Relaxed surfaces of GeSi2O6 (C2/c)

Miller indices refer to the conventional cell with roughly a = 9.4 Å, b = 8.4 Å, c = 5.2 Å, beta = 109.8°. A slab's termination, or an adsorbate's site, needn't be the most stable one. Unless it was free, the lattice is the bulk crystal's, which may come from another functional.

A (100) slab (6 Ge, 36 O and 12 Si atoms), relaxed in r2SCAN with the first 24 atoms held:
54
Lattice="5.253 0 0 0 8.4531 0 0 0 26.8133" pbc="T T F"
O 2.278 0.627 11.077
O 4.904 7.826 11.077
O 4.578 1.945 11.349
O 0.664 4.195 11.343
O 3.291 4.258 11.343
O 1.952 6.508 11.349
Si 4.588 3.464 11.849
Si 1.962 4.99 11.849
Si 2.263 0.763 12.751
Si 4.89 7.69 12.751
O 0.934 0.031 13.257
O 2.273 2.281 13.251
O 4.899 6.172 13.251
O 3.56 8.422 13.257
O 4.574 3.599 13.523
O 1.947 4.854 13.523
Ge 2.912 3.41 14.497
Ge 0.285 5.043 14.497
O 1.25 3.599 15.47
O 3.876 4.854 15.47
O 4.889 0.031 15.736
O 3.55 2.281 15.742
O 0.924 6.172 15.742
O 2.263 8.422 15.736
O 0.107 0.356 6.518
O 2.733 8.097 6.518
O 3.361 2.138 6.76
O 0.735 6.315 6.76
Si 3.876 0.646 7.106
Si 1.25 7.807 7.106
O 1.49 3.951 7.479
O 4.116 4.502 7.479
Si 2.979 3.374 7.739
Si 0.352 5.079 7.739
O 4.067 0.419 8.724
O 1.44 8.034 8.724
O 2.942 2.795 9.249
O 0.316 5.658 9.249
Ge 3.496 1.355 10.076
Ge 0.869 7.098 10.076
Si 3.562 0.767 16.207
Si 0.935 7.686 16.207
Si 1.225 3.443 17.193
Si 3.852 5.01 17.193
O 2.546 4.214 17.68
O 5.173 4.239 17.68
O 3.569 0.795 17.821
O 0.943 7.658 17.821
O 1.157 1.985 17.909
O 3.784 6.468 17.909
Ge 1.315 0.523 18.92
Ge 3.942 7.93 18.92
O 5.17 0.196 19.942
O 2.543 8.257 19.942

A (110) slab (4 Ge, 24 O and 8 Si atoms), relaxed in r2SCAN:
36
Lattice="5.253 0 0 1.5983 6.0961 0 0 0 25.6369" pbc="T T F"
O 0.322 0.695 6.805
O 6.07 3.622 7.021
Ge 6.384 5.318 7.567
Si 5.777 2.105 7.721
O 4.823 5.95 8.006
O 4.405 2.168 8.59
O 1.788 1.913 8.71
Si 3.18 1.163 8.997
O 2.097 5.299 9.022
O 3.292 0.651 10.526
Si 1.955 4.652 10.478
O 5.846 3.818 10.589
O 3.223 3.706 10.686
Si 4.575 3.635 11.542
O 1.925 5.812 11.683
Ge 3.94 0.589 12.189
O 4.646 2.245 12.328
O 4.552 4.978 12.545
O 2.299 1.118 13.092
O 2.206 3.851 13.309
Ge 2.912 5.507 13.448
O 4.926 0.284 13.954
Si 2.277 2.461 14.095
O 1.005 2.278 15.048
O 3.628 2.39 14.95
O 3.559 5.446 15.111
Si 4.896 1.444 15.159
O 4.754 0.798 16.615
Si 3.671 4.933 16.64
O 5.064 4.183 16.926
O 2.446 3.928 17.047
O 2.028 0.146 17.631
Si 1.075 3.991 17.916
Ge 0.467 0.778 18.07
O 0.781 2.474 18.616
O 6.53 5.401 18.832
